Relaxed surfaces of Hf2TiO6 (P42/mnm)

Miller indices refer to the conventional cell with roughly a = 4.8 Å, c = 9.4 Å. A slab's termination, or an adsorbate's site, needn't be the most stable one. Unless it was free, the lattice is the bulk crystal's, which may come from another functional.

A (110) slab (16 Hf, 48 O and 8 Ti atoms), relaxed in r2SCAN+U:
72
Lattice="6.7265 0 0 0 9.4122 0 0 0 27.8354" pbc="T T F"
O 0 0 7.45
O 0 3.235 7.467
O 0 6.177 7.467
Ti 0 4.706 8.513
Hf 0 1.588 8.582
Hf 0 7.824 8.582
O 2.071 4.706 8.7
O 4.656 4.706 8.7
O 2.119 1.479 8.759
O 4.608 1.479 8.759
O 2.119 7.933 8.759
O 4.608 7.933 8.759
Ti 3.363 0 9.114
Hf 3.363 3.128 9.054
Hf 3.363 6.284 9.054
O 0 3.177 10.053
O 0 6.235 10.053
O 0 0 10.184
O 3.363 0 10.919
O 3.363 3.177 10.985
O 3.363 6.235 10.985
Ti 0 0 12.002
Hf 0 3.13 12.019
Hf 0 6.282 12.019
O 1.297 1.504 12.202
O 5.429 1.504 12.202
O 1.388 4.706 12.189
O 5.338 4.706 12.189
O 1.297 7.908 12.202
O 5.429 7.908 12.202
Hf 3.363 1.58 12.413
Ti 3.363 4.706 12.4
Hf 3.363 7.832 12.413
O 3.363 0 13.648
O 3.363 3.236 13.59
O 3.363 6.176 13.59
O 0 0 14.187
O 0 3.236 14.246
O 0 6.176 14.246
Hf 0 1.58 15.423
Ti 0 4.706 15.435
Hf 0 7.832 15.423
O 2.066 1.504 15.634
O 4.66 1.504 15.634
O 1.975 4.706 15.646
O 4.752 4.706 15.646
O 2.066 7.908 15.634
O 4.66 7.908 15.634
Ti 3.363 0 15.833
Hf 3.363 3.13 15.817
Hf 3.363 6.282 15.817
O 0 0 16.917
O 0 3.177 16.851
O 0 6.235 16.851
O 3.363 0 17.651
O 3.363 3.177 17.782
O 3.363 6.235 17.782
Ti 0 0 18.721
Hf 0 3.128 18.781
Hf 0 6.284 18.781
O 1.244 1.479 19.077
O 5.482 1.479 19.077
O 1.293 4.706 19.135
O 5.434 4.706 19.135
O 1.244 7.933 19.077
O 5.482 7.933 19.077
Hf 3.363 1.588 19.254
Ti 3.363 4.706 19.322
Hf 3.363 7.824 19.254
O 3.363 0 20.386
O 3.363 3.235 20.368
O 3.363 6.177 20.368
